Relaxed structures from a DFT study of a vacancy of Se beside a vacancy of Se across the layer in free-standing monolayer SnSe (puckered)

They can include metastable forms and reference structures, such as a clean host or a free molecule. Learned potentials proposed many of the starting structures, and made any amorphous part.

A slab (Se48Sn50, charge -1, net moment 1 μB), relaxed in HSE06:
98
Lattice="20.9809 0 0 0 22.5508 0 0 0 19" pbc="T T F"
Sn 20.679 4.548 7.863
Sn 4.218 22.263 7.861
Sn 4.17 4.383 7.97
Sn 8.376 4.547 8.038
Sn 8.42 0.003 8.081
Se 6.327 2.657 8.149
Sn 12.511 4.562 8.116
Sn 16.605 4.655 8.123
Sn 0.084 8.943 8.13
Sn 4.205 9.054 8.088
Sn 8.348 9.148 8.078
Sn 4.129 13.617 8.113
Sn 8.289 13.694 8.145
Sn 8.471 17.903 8.15
Sn 4.037 18.185 8.105
Sn 12.635 0.008 8.158
Sn 16.863 0.093 8.178
Se 2.159 7.137 8.218
Se 6.334 7.232 8.233
Sn 12.456 9.2 8.154
Sn 16.624 9.15 8.203
Sn 12.569 13.543 8.202
Sn 16.867 13.561 8.222
Sn 20.969 13.592 8.177
Sn 12.665 18.105 8.172
Sn 20.893 18.158 8.178
Se 2.279 20.389 8.224
Se 10.47 2.645 8.266
Se 18.634 2.791 8.306
Se 10.425 7.274 8.317
Se 14.589 7.313 8.333
Se 2.08 11.696 8.302
Se 10.556 11.717 8.292
Se 6.217 11.776 8.315
Se 6.474 16.043 8.279
Se 10.675 16.04 8.324
Se 1.967 16.271 8.325
Se 14.749 16.259 8.332
Sn 16.816 18.121 8.28
Se 6.376 20.577 8.275
Se 10.515 20.708 8.313
Se 14.593 2.717 8.356
Se 19.18 6.831 8.368
Se 14.901 11.477 8.356
Se 18.905 11.696 8.377
Se 18.864 16.176 8.393
Se 14.739 20.685 8.383
Se 19.173 21.126 8.514
Sn 2.145 2.191 8.754
Sn 20.845 0.218 9.958
Se 0.731 4.012 10.304
Se 3.833 0.702 10.368
Se 4.352 4.922 10.623
Se 8.325 0.409 10.719
Se 8.365 4.9 10.705
Se 8.338 9.547 10.739
Se 12.559 0.412 10.811
Se 16.736 0.51 10.821
Sn 6.124 2.275 10.793
Se 12.487 4.983 10.769
Se 16.621 5.051 10.789
Sn 2.079 6.39 10.814
Se 0.074 9.409 10.786
Se 4.187 9.404 10.755
Se 12.544 9.504 10.828
Se 0.002 13.925 10.841
Se 8.495 13.868 10.815
Se 4.126 14.029 10.766
Se 4.363 18.226 10.767
Se 8.491 18.35 10.814
Se 12.582 18.484 10.83
Se 20.957 18.529 10.839
Sn 10.408 2.271 10.933
Sn 6.31 6.847 10.892
Se 17.039 9.141 10.867
Se 12.775 13.765 10.862
Se 16.812 13.99 10.878
Sn 6.169 15.974 10.946
Se 16.74 18.365 10.938
Sn 6.326 20.133 10.936
Sn 1.806 20.663 10.888
Sn 18.935 2.248 10.967
Sn 14.636 2.322 11.017
Sn 10.387 6.817 10.962
Sn 14.528 6.909 10.997
Sn 18.68 6.861 11.01
Sn 18.994 11.224 11.023
Sn 2.123 11.301 10.962
Sn 6.219 11.338 10.971
Sn 14.527 11.371 11.012
Sn 10.378 11.474 10.967
Sn 10.537 15.669 10.985
Sn 2.048 15.877 10.989
Sn 14.836 15.955 11.018
Sn 14.712 20.305 11.045
Sn 10.506 20.361 10.975
Sn 18.902 15.837 11.054
Sn 19.041 20.5 11.139

A slab (Se48Sn50, charge -1, net moment 1 μB), relaxed in HSE06:
98
Lattice="20.9809 0 0 0 22.5508 0 0 0 19" pbc="T T F"
Sn 4.144 22.329 7.881
Sn 12.633 13.427 8.042
Sn 8.33 13.705 8.045
Sn 4.06 18.186 8.039
Sn 8.394 22.528 8.036
Sn 12.659 0.075 8.106
Sn 8.295 4.534 8.062
Sn 12.545 4.557 8.11
Sn 0.058 9.033 8.149
Sn 4.194 9.083 8.107
Sn 8.314 9.055 8.061
Sn 12.495 9.102 8.096
Sn 16.819 13.517 8.099
Sn 4.16 13.63 8.061
Sn 20.964 13.587 8.106
Sn 8.466 17.974 8.054
Sn 12.656 18.133 8.075
Sn 16.829 18.116 8.123
Sn 20.888 18.149 8.123
Sn 16.958 0.188 8.219
Se 6.181 2.649 8.203
Se 10.451 2.679 8.24
Sn 3.899 4.237 8.158
Sn 16.749 4.608 8.194
Sn 16.723 9.022 8.163
Se 14.793 11.525 8.24
Se 10.614 11.585 8.2
Se 6.252 11.789 8.227
Se 6.513 15.995 8.196
Se 10.654 16.161 8.222
Se 1.968 16.27 8.246
Se 14.774 16.278 8.236
Se 2.275 20.341 8.238
Se 6.397 20.548 8.178
Se 10.536 20.732 8.245
Se 19.045 6.997 8.339
Se 6.243 7.155 8.253
Se 10.401 7.19 8.257
Se 14.696 7.182 8.294
Se 2.082 11.705 8.272
Se 18.898 11.68 8.301
Se 18.844 16.162 8.319
Se 14.805 20.805 8.305
Se 14.652 2.708 8.351
Sn 20.834 4.722 8.369
Se 2.129 7.211 8.362
Se 18.869 2.797 8.454
Se 19.275 21.201 8.579
Sn 2.116 1.847 9.055
Sn 20.911 0.183 10.202
Se 3.979 0.471 10.512
Se 8.327 0.408 10.684
Se 8.325 4.874 10.724
Se 8.342 9.508 10.71
Se 8.578 13.822 10.706
Se 12.729 13.869 10.697
Se 4.145 14.023 10.715
Se 4.41 18.174 10.696
Se 8.491 18.38 10.73
Se 12.64 18.515 10.736
Se 12.576 0.431 10.767
Se 4.157 4.865 10.754
Se 12.513 4.972 10.764
Se 0.025 9.447 10.803
Se 12.597 9.36 10.758
Se 16.85 9.351 10.808
Se 4.229 9.503 10.759
Se 16.772 13.91 10.761
Se 20.97 13.946 10.771
Se 16.82 18.524 10.774
Se 20.915 18.471 10.796
Sn 6.337 20.163 10.834
Se 16.787 0.526 10.875
Sn 6.155 2.236 10.851
Sn 10.415 2.278 10.896
Se 16.746 4.966 10.85
Sn 6.215 6.738 10.905
Sn 10.405 6.805 10.914
Sn 14.665 11.201 10.92
Sn 2.119 11.352 10.938
Sn 6.293 11.408 10.894
Sn 10.424 11.398 10.865
Sn 10.572 15.718 10.875
Sn 14.73 15.815 10.895
Sn 2.069 15.889 10.909
Sn 6.232 15.951 10.861
Sn 10.524 20.35 10.903
Sn 1.885 20.517 10.906
Sn 14.666 2.35 11.012
Se 0.06 4.94 11.005
Sn 2.145 6.793 11.035
Sn 14.623 6.861 10.967
Sn 18.91 11.296 10.962
Sn 18.861 15.786 10.972
Sn 14.705 20.411 10.95
Sn 18.967 2.261 11.109
Sn 18.88 6.769 11.051
Sn 18.913 20.331 11.119

A slab (Se48Sn50, charge -2), relaxed in HSE06:
98
Lattice="20.9809 0 0 0 22.5508 0 0 0 19" pbc="T T F"
Sn 3.943 22.466 7.798
Sn 3.909 4.249 8.132
Sn 8.312 4.537 8.107
Sn 4.066 18.219 8.11
Sn 8.347 22.443 8.096
Sn 12.649 0.075 8.205
Se 6.195 2.665 8.208
Sn 12.565 4.571 8.208
Sn 4.146 9.065 8.189
Sn 8.327 9.082 8.16
Sn 12.539 9.106 8.22
Sn 12.611 13.484 8.206
Sn 4.153 13.65 8.171
Sn 20.946 13.592 8.236
Sn 8.338 13.725 8.168
Sn 8.41 18.053 8.163
Sn 12.623 18.089 8.219
Sn 20.878 18.152 8.217
Se 6.44 20.439 8.245
Sn 16.93 0.181 8.318
Se 10.454 2.688 8.295
Sn 16.815 4.627 8.304
Se 6.235 7.18 8.296
Se 10.413 7.213 8.34
Sn 16.808 8.98 8.277
Sn 20.976 9.02 8.273
Se 10.599 11.606 8.327
Se 6.243 11.8 8.314
Sn 16.788 13.515 8.261
Se 6.501 16.021 8.302
Se 1.958 16.273 8.329
Sn 16.818 18.111 8.273
Se 2.245 20.337 8.265
Se 10.555 20.711 8.341
Se 14.669 2.728 8.434
Se 2.081 7.184 8.45
Se 14.697 7.168 8.418
Se 14.738 11.599 8.421
Se 2.073 11.73 8.379
Se 18.884 11.671 8.438
Se 10.64 16.15 8.385
Se 14.773 16.255 8.396
Se 14.788 20.803 8.417
Se 18.941 7.103 8.512
Se 18.83 16.167 8.457
Se 18.876 2.76 8.56
Sn 0.128 4.39 8.581
Se 19.211 21.143 8.642
Sn 1.95 1.851 8.786
Sn 20.893 0.185 10.162
Se 3.821 0.609 10.438
Se 8.287 0.396 10.729
Se 4.135 4.831 10.735
Sn 6.065 2.233 10.848
Se 8.309 4.878 10.766
Se 4.213 9.498 10.834
Se 8.324 9.498 10.81
Se 8.54 13.824 10.829
Se 4.145 14.039 10.821
Se 4.379 18.187 10.769
Se 12.56 0.453 10.857
Sn 10.368 2.269 10.941
Se 12.498 4.962 10.864
Sn 6.185 6.712 10.936
Se 0.033 9.445 10.927
Se 12.576 9.355 10.879
Se 16.805 9.397 10.933
Se 12.696 13.896 10.873
Se 16.781 13.911 10.925
Se 20.97 13.957 10.896
Se 8.483 18.394 10.857
Se 12.63 18.513 10.874
Se 16.811 18.537 10.92
Se 20.931 18.497 10.883
Sn 6.319 20.185 10.883
Sn 1.896 20.588 10.922
Se 16.764 0.51 10.974
Se 16.751 4.95 10.959
Sn 10.394 6.803 10.99
Sn 2.113 11.351 11.036
Sn 6.28 11.409 10.972
Sn 10.415 11.39 10.979
Sn 10.533 15.736 11.023
Sn 2.076 15.918 10.989
Sn 6.221 15.982 10.958
Sn 10.504 20.356 11
Sn 14.661 2.368 11.089
Sn 2.135 6.784 11.115
Sn 14.631 6.839 11.076
Sn 14.644 11.217 11.079
Sn 18.887 11.289 11.094
Sn 14.713 15.808 11.051
Sn 18.868 15.79 11.104
Sn 14.688 20.419 11.062
Sn 18.967 2.204 11.195
Se 0.026 4.978 11.167
Sn 18.873 6.791 11.188
Sn 18.919 20.337 11.202

A slab (Se48Sn50, charge -2), relaxed in HSE06:
98
Lattice="20.9809 0 0 0 22.5508 0 0 0 19" pbc="T T F"
Sn 16.706 4.611 7.923
Sn 16.805 13.578 7.929
Sn 12.628 18.011 7.909
Sn 16.823 22.508 7.893
Sn 12.548 0.094 7.986
Se 18.82 2.822 8.04
Sn 12.499 4.58 8.004
Sn 20.783 4.758 7.999
Sn 0.113 9.038 8.012
Sn 12.456 9.124 8.006
Sn 16.681 9.111 7.985
Sn 12.604 13.498 7.963
Sn 0.001 13.647 8.004
Sn 4.17 13.652 8.044
Sn 8.32 13.662 8.03
Sn 8.439 17.92 7.975
Sn 20.956 18.172 8.019
Sn 16.882 18.281 7.971
Sn 8.335 0.059 8.089
Se 14.615 2.726 8.129
Se 19.06 7.036 8.09
Se 14.66 7.247 8.125
Sn 4.194 9.092 8.108
Sn 8.29 9.076 8.058
Se 10.554 11.624 8.135
Se 14.806 11.553 8.081
Se 18.906 11.746 8.129
Se 10.581 16.062 8.115
Se 14.67 16.195 8.067
Se 18.871 16.256 8.124
Sn 4.096 18.268 8.062
Se 18.831 20.634 8.106
Se 14.636 20.734 8.099
Se 10.394 2.736 8.227
Sn 8.171 4.583 8.195
Se 10.38 7.199 8.225
Se 2.084 11.742 8.198
Se 6.232 11.762 8.232
Se 6.461 16.007 8.176
Se 2.063 16.277 8.191
Se 6.329 20.661 8.213
Se 10.445 20.785 8.161
Se 2.161 7.211 8.313
Se 6.24 7.183 8.319
Se 2.28 20.402 8.281
Sn 4.118 22.494 8.336
Se 6.079 2.667 8.48
Sn 3.602 3.887 8.728
Sn 0.151 0.258 10.035
Se 16.781 0.45 10.534
Se 12.585 0.458 10.643
Sn 2.262 1.984 10.649
Se 16.78 4.953 10.588
Se 16.884 9.349 10.628
Se 12.703 13.82 10.614
Se 16.767 13.973 10.578
Se 8.526 18.33 10.625
Se 16.728 18.444 10.633
Se 12.593 18.463 10.566
Sn 18.991 2.199 10.66
Se 0.097 4.822 10.65
Se 12.566 4.99 10.656
Se 12.632 9.409 10.659
Se 8.368 9.536 10.703
Se 20.959 9.503 10.657
Se 8.527 13.828 10.695
Se 4.141 14.028 10.702
Se 20.941 14.003 10.661
Sn 14.732 15.899 10.714
Se 4.395 18.244 10.726
Se 20.874 18.449 10.698
Se 8.42 0.422 10.757
Sn 14.721 2.318 10.775
Se 8.349 4.964 10.831
Sn 18.921 6.713 10.782
Sn 14.68 6.874 10.788
Se 4.17 9.518 10.762
Sn 14.697 11.249 10.762
Sn 18.886 11.349 10.785
Sn 10.467 11.447 10.801
Sn 10.569 15.687 10.788
Sn 2.055 15.909 10.841
Sn 18.818 15.887 10.78
Sn 6.223 15.955 10.837
Sn 10.524 20.302 10.801
Sn 14.696 20.324 10.763
Sn 18.987 20.507 10.755
Sn 10.493 2.329 10.876
Sn 10.455 6.838 10.883
Sn 2.061 11.39 10.859
Sn 6.287 11.401 10.891
Sn 6.368 20.168 10.866
Sn 1.807 20.463 10.922
Se 4.333 0.155 11.007
Sn 2.074 6.827 10.987
Sn 6.258 6.91 10.992
Sn 6.281 2.162 11.107
Se 4.202 5.082 11.083

A slab (Se48Sn50, charge +2), relaxed in rev-vdW-DF2:
98
Lattice="21.3365 0 0 0 21.9672 0 0 0 19" pbc="T T F"
Sn 21.077 4.637 7.861
Sn 4.297 4.507 8.007
Sn 4.303 21.926 7.991
Sn 8.554 0.112 8.136
Sn 12.806 0.076 8.134
Sn 17.135 0.161 8.133
Sn 8.495 4.462 8.079
Sn 12.728 4.472 8.118
Sn 16.958 4.5 8.083
Sn 0.081 8.913 8.102
Sn 4.259 8.892 8.084
Sn 8.519 8.885 8.092
Sn 12.714 8.891 8.139
Sn 4.268 13.254 8.139
Se 6.344 2.537 8.2
Se 19.139 2.591 8.223
Se 2.154 6.948 8.199
Se 6.418 6.94 8.193
Sn 16.945 8.946 8.165
Sn 8.513 13.288 8.153
Sn 12.812 13.289 8.188
Sn 17.136 13.295 8.151
Sn 21.325 13.277 8.154
Sn 4.259 17.615 8.219
Sn 8.594 17.627 8.183
Sn 0.003 17.664 8.162
Sn 12.885 17.745 8.165
Sn 17.124 17.729 8.178
Se 10.64 2.508 8.257
Se 14.902 2.547 8.278
Se 19.354 6.788 8.286
Se 10.648 6.936 8.277
Se 14.912 6.952 8.273
Se 15.044 11.232 8.304
Se 2.136 11.316 8.274
Se 19.206 11.333 8.294
Se 6.418 11.351 8.292
Se 10.727 11.369 8.263
Se 2.133 15.72 8.331
Se 6.419 15.72 8.286
Se 10.75 15.715 8.316
Se 19.214 15.716 8.34
Se 15.016 15.82 8.289
Se 10.644 20.12 8.293
Se 14.983 20.137 8.305
Se 19.496 20.428 8.312
Se 2.09 20.12 8.41
Se 6.356 20.114 8.358
Sn 2.113 2.345 8.918
Sn 0.247 21.904 9.516
Se 0.567 4.092 10.435
Se 3.758 0.79 10.561
Se 4.349 4.783 10.714
Se 8.453 0.363 10.839
Se 8.491 4.692 10.797
Se 17.071 4.747 10.842
Se 12.744 4.75 10.837
Se 0.022 9.127 10.821
Se 4.267 9.087 10.81
Se 8.554 9.161 10.81
Se 12.779 0.336 10.853
Se 17.085 0.459 10.85
Sn 6.195 2.327 10.919
Sn 18.977 2.575 10.927
Sn 2.111 6.468 10.885
Sn 6.383 6.716 10.927
Se 17.214 8.955 10.89
Se 12.806 9.138 10.873
Se 0 13.49 10.881
Se 4.287 13.495 10.863
Se 8.591 13.53 10.875
Se 12.933 13.505 10.904
Se 17.066 13.531 10.87
Se 4.309 17.845 10.944
Se 0.02 17.895 10.897
Se 8.528 17.919 10.909
Se 12.82 17.974 10.884
Se 17.19 18.031 10.881
Sn 10.565 2.283 10.985
Sn 14.846 2.298 10.999
Sn 10.562 6.645 10.998
Sn 14.748 6.756 10.979
Sn 19.087 6.8 10.991
Sn 2.144 11.045 10.996
Sn 6.346 11.04 11.009
Sn 10.597 11.108 10.983
Sn 14.868 11.113 11.013
Sn 19.282 11.061 11.009
Sn 2.129 15.412 11.047
Sn 6.388 15.438 11.011
Sn 10.706 15.461 11.023
Sn 15.028 15.535 11.008
Sn 10.682 19.92 11.018
Sn 14.934 19.927 11.023
Sn 19.307 19.946 11.021
Sn 19.199 15.446 11.057
Sn 2.153 19.729 11.139
Sn 6.445 19.817 11.066

A slab (Se48Sn50, charge +1, net moment 1 μB), relaxed in rev-vdW-DF2:
98
Lattice="21.3365 0 0 0 21.9672 0 0 0 19" pbc="T T F"
Sn 4.208 0.085 7.84
Se 2.183 19.899 7.845
Sn 0.144 21.841 7.79
Sn 21.315 17.557 7.934
Sn 8.541 0.174 8.032
Sn 4.305 17.568 7.972
Sn 8.559 17.687 8.012
Sn 12.836 0.148 8.09
Sn 17.107 0.188 8.146
Se 6.361 2.61 8.111
Sn 8.555 4.492 8.097
Sn 4.38 4.708 8.129
Sn 4.167 8.883 8.131
Sn 8.614 8.906 8.14
Sn 4.281 13.241 8.065
Sn 12.837 13.223 8.097
Sn 21.311 13.238 8.088
Sn 8.528 13.258 8.085
Sn 17.06 13.256 8.126
Se 2.15 15.676 8.122
Sn 12.789 17.741 8.082
Sn 17.061 17.661 8.073
Se 6.29 20.241 8.089
Se 19.309 20.162 8.139
Se 10.684 2.556 8.228
Sn 12.862 4.491 8.15
Se 6.286 6.84 8.213
Sn 12.856 8.842 8.186
Sn 17.181 8.788 8.169
Sn 21.334 8.868 8.215
Se 10.723 11.187 8.224
Se 2.13 11.312 8.246
Se 6.438 11.332 8.21
Se 6.494 15.636 8.155
Se 19.145 15.656 8.166
Se 10.666 15.815 8.196
Se 14.933 15.765 8.218
Se 10.667 20.175 8.154
Se 15.027 20.203 8.217
Se 14.998 2.581 8.292
Sn 17.242 4.508 8.287
Se 15.072 6.795 8.329
Se 10.674 6.932 8.253
Se 14.893 11.309 8.271
Se 19.183 11.319 8.275
Se 19.256 6.882 8.414
Se 2.095 6.963 8.382
Se 19.519 2.499 8.466
Sn 0.609 3.856 8.767
Sn 1.146 1.257 10.287
Se 3.843 0.521 10.499
Se 21.334 17.869 10.643
Sn 2.069 19.908 10.56
Se 8.462 0.377 10.739
Se 4.271 17.887 10.678
Se 8.425 18.045 10.716
Se 12.793 0.338 10.809
Sn 6.197 2.359 10.809
Se 4.204 4.702 10.827
Se 8.456 4.68 10.822
Se 8.518 9.106 10.837
Se 4.301 9.185 10.838
Se 0.005 13.538 10.794
Se 4.299 13.546 10.778
Se 8.615 13.509 10.791
Se 17.025 13.549 10.841
Se 12.762 13.578 10.796
Se 12.8 18.004 10.786
Se 17.16 18.006 10.788
Sn 6.31 19.908 10.81
Sn 19.288 19.862 10.84
Se 17.098 0.407 10.865
Sn 10.586 2.268 10.938
Se 12.788 4.749 10.87
Se 12.849 9.022 10.907
Se 0.009 9.179 10.933
Se 17.053 9.178 10.873
Sn 10.633 11.039 10.947
Sn 6.389 11.113 10.931
Sn 2.141 15.483 10.852
Sn 6.398 15.504 10.876
Sn 10.664 15.504 10.911
Sn 14.901 15.498 10.932
Sn 19.203 15.485 10.892
Sn 14.921 19.921 10.934
Sn 10.615 19.961 10.873
Sn 14.91 2.293 11.001
Se 17.228 4.591 11.029
Sn 6.301 6.625 10.967
Sn 10.616 6.657 10.97
Sn 14.861 6.706 11.024
Sn 2.145 11.123 10.971
Sn 14.963 11.069 10.989
Sn 19.18 11.118 10.997
Sn 19.102 2.421 11.136
Sn 19.286 6.72 11.134
Sn 2.113 6.763 11.109
Se 0.026 4.863 11.21

A slab (Se48Sn50), relaxed in rev-vdW-DF2:
98
Lattice="21.3365 0 0 0 21.9672 0 0 0 19" pbc="T T F"
Sn 21.114 4.549 7.895
Sn 4.306 21.839 7.922
Sn 8.578 0.097 8.036
Sn 4.186 4.325 8.019
Sn 8.496 4.47 8.005
Sn 12.771 4.472 8.033
Sn 16.968 4.508 8.016
Sn 4.244 8.864 8.027
Sn 8.474 8.87 7.991
Sn 12.693 8.915 8.009
Sn 4.236 13.285 8.036
Sn 8.441 13.343 8.024
Sn 12.843 0.084 8.064
Sn 17.234 0.143 8.122
Se 6.36 2.527 8.123
Se 10.662 2.515 8.133
Se 2.147 6.913 8.143
Se 6.385 6.892 8.09
Se 10.608 6.938 8.138
Se 14.868 7.008 8.145
Sn 0.073 8.858 8.056
Sn 16.923 8.927 8.075
Se 6.359 11.351 8.144
Se 10.718 11.355 8.106
Sn 12.744 13.261 8.059
Sn 17.142 13.273 8.069
Sn 21.319 13.29 8.077
Se 6.514 15.642 8.132
Se 10.788 15.664 8.144
Sn 8.553 17.565 8.071
Sn 4.127 17.746 8.054
Sn 12.884 17.741 8.066
Sn 17.112 17.707 8.121
Sn 21.32 17.743 8.117
Se 14.897 2.537 8.195
Se 19.068 2.635 8.234
Se 19.395 6.732 8.198
Se 15.064 11.2 8.152
Se 2.131 11.316 8.154
Se 19.216 11.333 8.186
Se 2.059 15.748 8.19
Se 19.205 15.704 8.23
Se 15.025 15.819 8.152
Se 2.256 19.937 8.211
Se 6.442 20.051 8.16
Se 10.674 20.13 8.167
Se 15 20.123 8.212
Se 19.623 20.559 8.49
Sn 2.063 2.115 9.11
Sn 21.227 0.198 10.136
Se 0.575 4.09 10.489
Se 3.948 0.606 10.559
Se 8.497 0.353 10.734
Se 4.331 4.728 10.696
Se 8.515 4.695 10.721
Se 12.736 4.759 10.736
Se 16.947 4.827 10.725
Se 4.269 9.092 10.741
Se 8.505 9.162 10.693
Se 12.764 9.16 10.728
Se 4.246 13.532 10.742
Se 8.611 13.484 10.739
Se 12.805 0.334 10.779
Se 17.065 0.413 10.814
Sn 6.305 2.273 10.83
Sn 2.132 6.462 10.832
Sn 6.379 6.68 10.811
Sn 10.601 6.668 10.849
Se 17.226 8.947 10.797
Se 0.029 9.129 10.761
Sn 10.571 11.141 10.823
Se 0.008 13.497 10.798
Se 12.927 13.457 10.773
Se 17.062 13.525 10.782
Sn 10.654 15.41 10.849
Se 4.391 17.774 10.763
Se 8.572 17.876 10.794
Se 21.327 17.91 10.837
Se 12.812 17.955 10.776
Se 17.119 17.952 10.826
Sn 10.615 2.288 10.852
Sn 14.922 2.297 10.91
Sn 14.818 6.732 10.867
Sn 19.021 6.709 10.892
Sn 19.279 11.037 10.893
Sn 2.139 11.057 10.872
Sn 6.349 11.07 10.855
Sn 14.823 11.072 10.853
Sn 19.199 15.436 10.937
Sn 2.125 15.468 10.898
Sn 6.313 15.544 10.851
Sn 15.005 15.493 10.868
Sn 6.395 19.734 10.869
Sn 10.689 19.895 10.878
Sn 14.923 19.911 10.919
Sn 1.941 20.037 10.925
Sn 19.234 2.29 10.954
Sn 19.257 19.822 11.105

A slab (Se48Sn50, charge -1, net moment 1 μB), relaxed in rev-vdW-DF2:
98
Lattice="21.3365 0 0 0 21.9672 0 0 0 19" pbc="T T F"
Sn 4.158 21.906 7.866
Sn 8.467 13.346 8.048
Sn 4.136 17.735 8.01
Sn 8.522 0.079 8.053
Sn 12.849 0.111 8.122
Se 6.324 2.529 8.133
Sn 4.083 4.305 8.124
Sn 8.472 4.464 8.069
Sn 12.797 4.473 8.122
Sn 8.473 8.841 8.076
Sn 4.235 8.87 8.123
Sn 12.732 8.886 8.097
Sn 12.776 13.212 8.08
Sn 4.249 13.289 8.072
Sn 17.083 13.257 8.126
Sn 21.307 13.281 8.127
Se 6.535 15.593 8.133
Se 10.737 15.729 8.146
Sn 8.52 17.633 8.077
Sn 12.831 17.733 8.102
Sn 21.291 17.717 8.124
Se 6.433 20.043 8.084
Sn 17.237 0.166 8.22
Se 10.663 2.533 8.166
Sn 17.059 4.494 8.178
Se 6.347 6.875 8.173
Se 10.61 6.915 8.183
Se 14.925 6.949 8.234
Sn 0.022 8.865 8.172
Sn 17.004 8.859 8.182
Se 2.123 11.32 8.203
Se 6.365 11.349 8.153
Se 10.737 11.282 8.155
Se 14.975 11.254 8.183
Se 19.193 11.32 8.233
Se 2.042 15.731 8.172
Se 19.177 15.686 8.25
Se 15.019 15.815 8.171
Sn 17.101 17.715 8.168
Se 2.248 19.856 8.156
Se 10.678 20.132 8.17
Se 15.014 20.154 8.24
Se 14.921 2.536 8.271
Se 19.303 6.815 8.291
Se 2.118 6.931 8.277
Se 19.165 2.621 8.38
Sn 21.226 4.556 8.376
Se 19.607 20.543 8.53
Sn 2.075 1.969 9.008
Sn 21.273 0.181 10.163
Se 3.944 0.54 10.539
Se 4.384 17.755 10.716
Se 8.477 0.346 10.752
Se 12.796 0.337 10.835
Sn 6.251 2.269 10.83
Se 4.235 4.69 10.792
Se 8.489 4.682 10.783
Se 12.749 4.751 10.827
Se 4.287 9.15 10.827
Se 8.505 9.148 10.773
Se 12.78 9.093 10.808
Se -0.002 13.511 10.841
Se 4.25 13.537 10.776
Se 8.625 13.467 10.759
Se 12.864 13.533 10.782
Se 17.039 13.513 10.839
Sn 10.665 15.433 10.846
Sn 6.337 15.552 10.843
Se 8.522 17.928 10.802
Se 21.32 17.886 10.842
Se 12.802 17.959 10.813
Sn 6.356 19.789 10.786
Se 17.069 0.391 10.921
Sn 10.601 2.276 10.874
Se 17.023 4.758 10.884
Sn 6.323 6.617 10.883
Sn 10.615 6.663 10.891
Sn 14.89 6.694 10.95
Se 0.006 9.138 10.878
Se 17.074 9.113 10.877
Sn 14.884 11.018 10.9
Sn 2.141 11.089 10.917
Sn 6.396 11.109 10.868
Sn 10.601 11.111 10.863
Sn 19.203 11.071 10.942
Sn 2.135 15.488 10.882
Sn 14.952 15.498 10.882
Se 17.114 17.956 10.872
Sn 10.656 19.909 10.88
Sn 14.916 19.915 10.941
Sn 1.973 19.991 10.871
Sn 14.948 2.309 10.98
Se 0.001 4.758 11.049
Sn 19.185 6.641 11.035
Sn 2.129 6.657 10.995
Sn 19.186 15.434 10.954
Sn 19.269 2.219 11.088
Sn 19.264 19.81 11.134

A slab (Se48Sn50, charge -2), relaxed in rev-vdW-DF2:
98
Lattice="21.3365 0 0 0 21.9672 0 0 0 19" pbc="T T F"
Sn 17.142 0.032 7.989
Sn 12.771 0.125 8.023
Sn 12.751 4.473 8.018
Sn 17.026 4.479 7.951
Se 19.339 6.795 8.025
Sn 0.091 8.844 8.04
Sn 12.693 8.899 8.003
Sn 16.957 8.92 8.002
Se 15.005 11.241 8.02
Sn 8.477 13.316 8.026
Sn 12.785 13.274 7.996
Sn 17.088 13.287 7.971
Sn 21.334 13.309 8.035
Se 10.712 15.665 8.041
Se 14.929 15.732 8.022
Sn 8.506 17.606 8.016
Sn 12.843 17.633 7.961
Sn 4.166 17.803 8.047
Sn 17.195 17.833 8.028
Sn 8.474 0.097 8.095
Se 14.891 2.529 8.082
Se 10.628 2.552 8.138
Se 19.122 2.61 8.051
Sn 21.159 4.562 8.073
Se 10.593 6.898 8.133
Se 14.9 6.985 8.07
Sn 8.452 8.85 8.054
Sn 4.258 8.856 8.117
Se 2.136 11.33 8.124
Se 6.371 11.333 8.144
Se 10.701 11.299 8.079
Se 19.215 11.354 8.073
Sn 4.265 13.301 8.052
Se 6.498 15.603 8.111
Se 2.121 15.721 8.123
Se 19.21 15.717 8.088
Sn 0.005 17.715 8.057
Se 6.375 20.097 8.119
Se 14.932 20.121 8.059
Se 10.612 20.159 8.091
Sn 8.372 4.501 8.155
Se 2.173 6.929 8.235
Se 6.365 6.886 8.225
Se 2.228 19.892 8.212
Se 19.239 20.094 8.156
Sn 4.126 0.069 8.295
Se 6.232 2.538 8.334
Sn 3.767 3.923 8.524
Sn 0.103 0.23 9.971
Sn 2.202 2.083 10.49
Se 12.802 0.34 10.732
Se 17.064 0.354 10.687
Sn 19.307 2.154 10.739
Se 17.065 4.732 10.66
Se 12.792 4.754 10.722
Se 12.819 9.103 10.709
Se 17.124 9.072 10.693
Se 21.314 9.154 10.74
Sn 14.904 11.049 10.743
Se 8.608 13.477 10.739
Se 12.87 13.465 10.693
Se 17.045 13.522 10.678
Se 21.323 13.532 10.747
Sn 15.001 15.548 10.726
Se 8.595 17.85 10.718
Se 12.798 17.937 10.671
Se 17.055 17.896 10.73
Se 8.534 0.357 10.804
Sn 10.664 2.302 10.844
Sn 14.964 2.289 10.784
Se 0.056 4.671 10.756
Sn 19.205 6.609 10.765
Sn 10.65 6.687 10.839
Sn 14.937 6.696 10.778
Se 4.267 9.163 10.822
Se 8.543 9.165 10.755
Sn 2.11 11.105 10.834
Sn 10.655 11.146 10.786
Sn 19.206 11.083 10.776
Se 4.248 13.528 10.76
Sn 10.686 15.415 10.759
Sn 2.128 15.493 10.823
Sn 6.344 15.542 10.817
Sn 19.152 15.486 10.792
Se 4.369 17.805 10.76
Se 21.295 17.857 10.78
Sn 6.383 19.775 10.833
Sn 14.963 19.85 10.769
Sn 10.691 19.852 10.79
Se 8.526 4.727 10.851
Sn 6.364 6.715 10.937
Sn 6.417 11.102 10.851
Sn 1.905 19.941 10.913
Sn 19.383 19.999 10.851
Se 4.336 0.219 10.989
Sn 6.389 2.229 11.033
Se 4.29 4.82 11.049
Sn 2.125 6.664 10.95
